Relaxed structures from a DFT study of one Cu atom on free-standing monolayer 1H-MoS2 with O in place of one S of the upper face

They can include metastable forms and reference structures, such as a clean host or a free molecule. Learned potentials proposed many of the starting structures, and made any amorphous part.

A slab (CuMo27OS53, net moment 1 μB), relaxed in r2SCAN+rVV10:
82
Lattice="14.2758 8.2421 0 -14.2758 8.2421 0 0 0 17" pbc="T T F"
S 14.267 8.238 6.366
S -1.6 2.74 6.495
S -4.765 2.751 6.526
S 1.602 2.751 6.499
S 4.771 2.755 6.531
S -6.348 5.499 6.536
S -3.177 5.491 6.532
S -0.002 5.498 6.519
S 3.179 5.489 6.536
S 6.346 5.497 6.54
S 9.514 5.494 6.521
S -4.759 8.243 6.54
S -1.589 8.242 6.535
S 1.587 8.238 6.536
S 4.759 8.242 6.541
S 7.932 8.245 6.533
S -11.092 8.255 6.499
S -7.934 8.252 6.536
S 11.102 8.255 6.497
S -6.342 10.991 6.54
S -3.169 10.99 6.533
S -0.001 10.983 6.526
S 3.166 10.988 6.532
S 6.343 10.988 6.535
S -1.577 13.73 6.497
S 1.572 13.73 6.495
S 4.76 13.735 6.519
Mo -1.534 0.885 8.007
Mo 1.519 0.878 7.971
Mo -0.001 14.714 8.007
Mo -3.169 3.647 8.077
Mo -0.013 3.647 8.055
Mo 3.185 3.648 8.079
Mo -6.347 3.664 8.089
Mo 6.349 3.666 8.097
Mo -7.941 6.414 8.088
Mo -4.76 6.408 8.093
Mo -1.587 6.404 8.084
Mo 1.584 6.401 8.088
Mo 4.757 6.41 8.096
Mo 7.939 6.416 8.089
Mo 11.119 6.42 8.055
Mo -9.524 9.178 8.079
Mo -6.346 9.158 8.096
Mo -3.17 9.161 8.094
Mo -0.001 9.156 8.089
Mo 3.169 9.159 8.093
Mo 6.348 9.159 8.094
Mo 9.531 9.16 8.078
Mo -4.751 11.911 8.088
Mo -1.577 11.917 8.078
Mo 1.573 11.917 8.077
Mo 4.752 11.909 8.084
Mo 3.151 14.65 8.055
O 14.265 8.236 9.146
S -1.562 2.683 9.609
S -6.352 5.497 9.645
S -3.168 5.478 9.641
S -0.005 5.471 9.63
S 3.165 5.478 9.644
S 6.353 5.502 9.65
S 9.542 5.51 9.633
S -7.949 8.245 9.644
S -1.585 8.236 9.645
S 1.584 8.236 9.646
S 7.949 8.247 9.644
S 11.173 8.246 9.605
S -6.335 10.994 9.65
S -3.159 11.004 9.644
S -0.002 10.999 9.64
S 3.159 11.003 9.641
S 6.34 10.995 9.645
S 9.524 10.984 9.64
S 4.735 13.745 9.63
S -1.548 13.796 9.605
S 1.542 13.791 9.609
S 1.529 2.707 9.65
S 4.761 2.749 9.653
S -11.168 8.214 9.65
S -4.757 8.241 9.651
S 4.758 8.245 9.651
Cu 1.221 0.706 10.634

A slab (CuMo27OS53, net moment 1 μB), relaxed in r2SCAN+rVV10:
82
Lattice="14.2758 8.2421 0 -14.2758 8.2421 0 0 0 17" pbc="T T F"
S -0.001 0.007 6.371
S -1.593 2.749 6.505
S 1.59 2.749 6.505
S -4.77 2.759 6.503
S 4.768 2.759 6.503
S -9.521 5.501 6.497
S -6.35 5.505 6.511
S -3.177 5.502 6.511
S -0.001 5.487 6.524
S 3.174 5.502 6.511
S 6.347 5.505 6.511
S 9.519 5.501 6.497
S -4.759 8.25 6.516
S -1.586 8.239 6.522
S 1.584 8.239 6.522
S 4.756 8.249 6.516
S -11.11 8.266 6.483
S -7.937 8.255 6.51
S 7.935 8.255 6.509
S 11.108 8.266 6.483
S -6.34 10.996 6.51
S -3.166 10.993 6.511
S -0.001 10.985 6.509
S 3.164 10.993 6.511
S 6.337 10.996 6.51
S -1.572 13.735 6.48
S 1.57 13.735 6.48
Mo -3.184 3.665 8.048
Mo 3.182 3.665 8.048
Mo -11.122 6.425 8.036
Mo 11.12 6.425 8.036
Mo -12.742 9.124 8.003
Mo 12.74 9.124 8.003
Mo -0.001 14.715 7.996
Mo -0.001 3.643 8.078
Mo -6.354 3.671 8.065
Mo 6.351 3.671 8.065
Mo -7.942 6.421 8.061
Mo -4.762 6.416 8.071
Mo -1.591 6.405 8.077
Mo 1.588 6.405 8.077
Mo 4.76 6.416 8.07
Mo 7.94 6.421 8.061
Mo -9.534 9.17 8.059
Mo -6.348 9.167 8.069
Mo -3.171 9.165 8.073
Mo -0.001 9.162 8.075
Mo 3.169 9.165 8.073
Mo 6.346 9.167 8.069
Mo 9.531 9.17 8.059
Mo -4.751 11.916 8.063
Mo -1.576 11.92 8.06
Mo 1.574 11.92 8.06
Mo 4.748 11.916 8.063
O -0.001 16.466 9.14
S -4.76 2.754 9.618
S 4.758 2.754 9.618
S -9.542 5.514 9.608
S -6.357 5.504 9.621
S -3.178 5.486 9.627
S -0.001 5.484 9.631
S 3.176 5.486 9.627
S 6.355 5.504 9.621
S 9.54 5.514 9.608
S -11.164 8.245 9.595
S -1.589 8.242 9.631
S 1.586 8.243 9.63
S 11.162 8.245 9.595
S -7.949 8.252 9.618
S -4.762 8.25 9.627
S 4.76 8.25 9.627
S 7.947 8.252 9.618
S -6.338 11.001 9.622
S -3.163 11.009 9.622
S -0.001 11.005 9.623
S 3.161 11.009 9.621
S 6.336 11.001 9.622
S -1.552 13.794 9.591
S 1.55 13.794 9.591
S -1.56 2.685 9.66
S 1.558 2.685 9.66
Cu -0.001 1.347 10.629

A slab (CuMo27OS53, net moment 1 μB), relaxed in r2SCAN+rVV10:
82
Lattice="14.2758 8.2421 0 -14.2758 8.2421 0 0 0 17" pbc="T T F"
Cu -1.636 0.943 6.289
S -14.216 8.207 7.322
S 1.617 2.75 7.531
S -1.6 2.801 7.501
S 11.049 8.227 7.501
S -11.087 8.253 7.54
S -1.574 13.708 7.531
S 1.584 13.716 7.54
S -4.787 2.763 7.564
S -9.512 5.491 7.575
S -6.351 5.505 7.593
S -3.183 5.508 7.584
S 0.007 5.51 7.572
S 3.177 5.498 7.59
S 6.341 5.495 7.596
S -7.929 8.246 7.591
S -4.762 8.247 7.601
S -1.589 8.244 7.596
S 1.588 8.244 7.597
S 4.753 8.241 7.601
S 7.914 8.244 7.583
S -9.503 10.993 7.582
S -6.346 10.986 7.597
S -3.174 10.982 7.591
S 0.003 10.975 7.582
S 3.17 10.985 7.591
S 6.332 10.989 7.593
S -4.769 13.722 7.572
Mo -1.525 0.88 9.035
Mo 1.542 0.892 9.035
Mo -0.002 14.702 9.036
Mo 0.023 3.646 9.093
Mo 3.17 3.647 9.127
Mo -6.351 3.666 9.141
Mo -3.193 3.656 9.117
Mo -11.121 6.42 9.099
Mo -7.942 6.416 9.145
Mo -1.586 6.402 9.139
Mo 1.585 6.406 9.145
Mo 7.938 6.414 9.139
Mo -9.53 9.159 9.132
Mo 9.512 9.179 9.117
Mo -4.756 11.908 9.145
Mo -1.574 11.915 9.127
Mo 1.578 11.915 9.132
Mo 4.748 11.912 9.145
Mo -3.146 14.64 9.094
Mo 6.346 3.663 9.151
Mo -4.761 6.412 9.152
Mo 4.757 6.408 9.154
Mo -6.35 9.159 9.156
Mo -3.171 9.159 9.155
Mo 0 9.156 9.151
Mo 3.168 9.161 9.156
Mo 6.342 9.158 9.151
O -14.271 8.238 10.07
S -1.561 2.68 10.622
S 1.554 2.678 10.646
S -11.181 8.251 10.648
S 11.174 8.253 10.622
S -1.543 13.798 10.646
S 1.539 13.798 10.648
S -4.752 2.743 10.686
S 4.746 2.74 10.695
S -9.55 5.513 10.686
S -6.355 5.496 10.702
S -3.169 5.472 10.693
S 0.001 5.457 10.68
S 3.164 5.472 10.699
S 6.354 5.498 10.705
S -7.954 8.245 10.703
S -4.76 8.242 10.711
S -1.585 8.232 10.705
S 1.583 8.236 10.708
S 4.757 8.242 10.711
S 7.952 8.249 10.693
S -6.342 10.995 10.708
S -3.158 11.007 10.699
S -0.001 11.003 10.695
S 3.158 11.007 10.703
S 6.338 10.997 10.702
S -4.726 13.754 10.68

A slab (CuMo27OS53, net moment 1 μB), relaxed in r2SCAN+rVV10:
82
Lattice="14.2758 8.2421 0 -14.2758 8.2421 0 0 0 17" pbc="T T F"
Cu 12.621 7.289 6.218
S 0.022 0.013 7.375
S 11.08 8.269 7.548
S -1.575 13.704 7.548
S 1.612 2.744 7.62
S -4.779 2.762 7.645
S -1.596 2.759 7.593
S -9.511 5.496 7.646
S 0.003 5.5 7.645
S 9.498 5.484 7.621
S -11.094 8.266 7.62
S 0.002 10.965 7.645
S 1.591 13.723 7.594
S 4.768 2.753 7.659
S -6.349 5.5 7.667
S -3.178 5.494 7.658
S 3.176 5.494 7.665
S 6.339 5.497 7.665
S -7.931 8.247 7.665
S -4.762 8.237 7.672
S -1.589 8.234 7.666
S 1.588 8.237 7.667
S 4.752 8.242 7.672
S 7.914 8.251 7.653
S -6.346 10.984 7.665
S -3.173 10.971 7.653
S 3.168 10.986 7.658
S 6.336 10.992 7.666
Mo 1.537 0.887 9.138
Mo 11.118 6.42 9.13
Mo 12.749 9.121 9.071
Mo -0.003 14.724 9.071
Mo -3.17 3.642 9.192
Mo 0.003 3.64 9.168
Mo -6.352 3.667 9.219
Mo 3.171 3.651 9.209
Mo 6.348 3.666 9.221
Mo -11.122 6.426 9.168
Mo -7.941 6.415 9.218
Mo -4.759 6.404 9.225
Mo -1.585 6.398 9.214
Mo 1.585 6.4 9.218
Mo 4.756 6.409 9.227
Mo 7.939 6.418 9.204
Mo -9.529 9.164 9.209
Mo -6.347 9.158 9.226
Mo -3.172 9.153 9.223
Mo -0.001 9.151 9.22
Mo 3.166 9.161 9.225
Mo 6.34 9.161 9.223
Mo 9.518 9.169 9.199
Mo -4.749 11.909 9.203
Mo -1.576 11.901 9.199
Mo 1.569 11.918 9.192
Mo 4.747 11.913 9.214
O -0.002 0 10.143
S -1.555 2.659 10.7
S 1.555 2.685 10.731
S 9.56 5.52 10.733
S -11.174 8.247 10.731
S 11.184 8.244 10.684
S -1.545 13.807 10.684
S 1.525 13.809 10.7
S 4.752 2.744 10.772
S -6.354 5.496 10.779
S -3.164 5.463 10.767
S -0.002 5.454 10.755
S 3.166 5.477 10.777
S 6.359 5.501 10.773
S -7.95 8.246 10.776
S -4.758 8.238 10.782
S -1.585 8.229 10.776
S 1.582 8.234 10.779
S 4.754 8.245 10.782
S 7.951 8.248 10.765
S -6.332 11 10.773
S -3.158 11.005 10.765
S -0.003 11.003 10.762
S 3.149 11.013 10.767
S 6.334 10.997 10.776
S 9.527 10.981 10.762
S 4.721 13.756 10.755

A slab (CuMo27OS53, net moment 1 μB), relaxed in r2SCAN+rVV10:
82
Lattice="14.2758 8.2421 0 -14.2758 8.2421 0 0 0 17" pbc="T T F"
Cu -0.001 1.909 6.216
S -0.001 16.457 7.376
S -1.622 2.752 7.548
S 1.62 2.752 7.548
S -0.001 5.515 7.622
S -11.09 8.242 7.594
S 11.087 8.242 7.594
S -9.496 10.998 7.647
S 9.494 10.998 7.647
S -4.763 13.729 7.647
S -1.572 13.714 7.62
S 1.57 13.714 7.62
S 4.76 13.729 7.647
S -6.352 5.499 7.667
S -3.19 5.502 7.654
S 3.188 5.503 7.654
S 6.349 5.499 7.667
S -7.931 8.245 7.659
S -4.763 8.246 7.674
S -1.592 8.244 7.666
S 1.589 8.244 7.666
S 4.761 8.246 7.674
S 7.929 8.245 7.66
S -6.34 10.988 7.668
S -3.171 10.985 7.666
S -0.001 10.976 7.66
S 3.168 10.985 7.666
S 6.337 10.988 7.668
Mo -1.525 0.88 9.072
Mo 1.523 0.88 9.071
Mo -0.001 3.643 9.13
Mo -0.001 14.707 9.138
Mo -3.182 3.654 9.2
Mo 3.18 3.654 9.2
Mo 6.35 3.665 9.221
Mo -7.944 6.414 9.215
Mo -4.765 6.41 9.225
Mo -1.589 6.398 9.204
Mo 1.587 6.398 9.204
Mo 4.762 6.41 9.225
Mo 7.942 6.414 9.216
Mo -9.538 9.164 9.193
Mo -6.352 9.16 9.227
Mo -3.173 9.158 9.228
Mo -0.001 9.152 9.222
Mo 3.171 9.158 9.228
Mo 6.35 9.16 9.227
Mo 9.536 9.164 9.193
Mo -4.751 11.909 9.22
Mo -1.577 11.911 9.21
Mo 1.575 11.91 9.21
Mo 4.749 11.909 9.22
Mo 7.924 11.907 9.221
Mo -3.151 14.659 9.169
Mo 3.149 14.659 9.169
O -0.001 0 10.144
S -1.548 2.675 10.685
S 1.545 2.675 10.685
S -0.001 5.442 10.733
S -11.197 8.257 10.701
S 11.195 8.257 10.701
S -1.548 13.793 10.732
S 1.546 13.793 10.732
S -4.747 2.741 10.763
S 4.745 2.741 10.763
S -9.554 5.515 10.757
S -6.358 5.498 10.778
S -3.168 5.473 10.766
S 3.166 5.473 10.767
S 6.356 5.498 10.778
S 9.551 5.515 10.757
S -7.964 8.248 10.768
S -4.764 8.242 10.784
S -1.585 8.224 10.775
S 1.583 8.224 10.775
S 4.761 8.242 10.784
S 7.962 8.248 10.768
S -6.341 10.995 10.78
S -3.161 11.002 10.778
S -0.001 10.995 10.773
S 3.158 11.002 10.778
S 6.339 10.995 10.78

A slab (CuMo27OS53, net moment 1 μB), relaxed in r2SCAN+rVV10:
82
Lattice="14.2758 8.2421 0 -14.2758 8.2421 0 0 0 17" pbc="T T F"
S 0.001 0.006 6.372
S -1.6 2.745 6.481
S 1.599 2.74 6.484
S -4.768 2.759 6.511
S 4.768 2.76 6.505
S -9.529 5.508 6.526
S -6.353 5.504 6.524
S -3.178 5.496 6.513
S -0.001 5.499 6.499
S 3.176 5.493 6.512
S 6.348 5.506 6.512
S 9.518 5.503 6.498
S -4.758 8.247 6.519
S -1.589 8.243 6.512
S 1.588 8.243 6.513
S 4.76 8.249 6.519
S -11.105 8.255 6.506
S -7.929 8.251 6.513
S 7.932 8.256 6.513
S 11.104 8.265 6.48
S -6.339 10.996 6.513
S -3.164 10.996 6.511
S 0 10.984 6.505
S 3.171 10.993 6.513
S 6.338 11.001 6.524
S -1.569 13.739 6.484
S 1.58 13.741 6.506
Mo -1.538 0.894 7.996
Mo 1.525 0.898 8.004
Mo -0.002 3.65 8.037
Mo 11.119 6.428 8.037
Mo -9.516 9.175 8.05
Mo 1.577 11.905 8.05
Mo -0.009 14.724 8.003
Mo -6.347 3.67 8.077
Mo -3.171 3.656 8.061
Mo 3.17 3.653 8.061
Mo 6.35 3.675 8.067
Mo -11.126 6.43 8.08
Mo -7.94 6.426 8.079
Mo -4.759 6.414 8.075
Mo -1.586 6.406 8.064
Mo 1.585 6.406 8.063
Mo 4.76 6.413 8.071
Mo 7.94 6.422 8.064
Mo -6.344 9.166 8.073
Mo -3.169 9.165 8.071
Mo -0.002 9.157 8.067
Mo 3.171 9.162 8.073
Mo 6.347 9.166 8.075
Mo 9.53 9.169 8.061
Mo -4.749 11.918 8.063
Mo -1.573 11.921 8.06
Mo 4.747 11.915 8.079
O -0.022 0.019 9.14
S -4.75 2.749 9.625
S -1.56 2.697 9.592
S 1.553 2.704 9.597
S 4.759 2.754 9.62
S -9.532 5.509 9.633
S -6.349 5.505 9.633
S -3.166 5.485 9.623
S -0.001 5.474 9.61
S 3.167 5.484 9.62
S 6.353 5.505 9.624
S 9.54 5.515 9.61
S -4.756 8.249 9.629
S -1.586 8.239 9.624
S 1.583 8.237 9.623
S 4.759 8.245 9.629
S -7.942 8.26 9.629
S 7.948 8.251 9.623
S 11.166 8.254 9.592
S -6.337 11.004 9.623
S -3.16 11.009 9.62
S 0 10.996 9.62
S 3.157 10.999 9.629
S 6.339 10.997 9.633
S -1.559 13.797 9.596
S -11.176 8.259 9.662
S 1.54 13.802 9.662
Cu -13.116 7.581 10.628
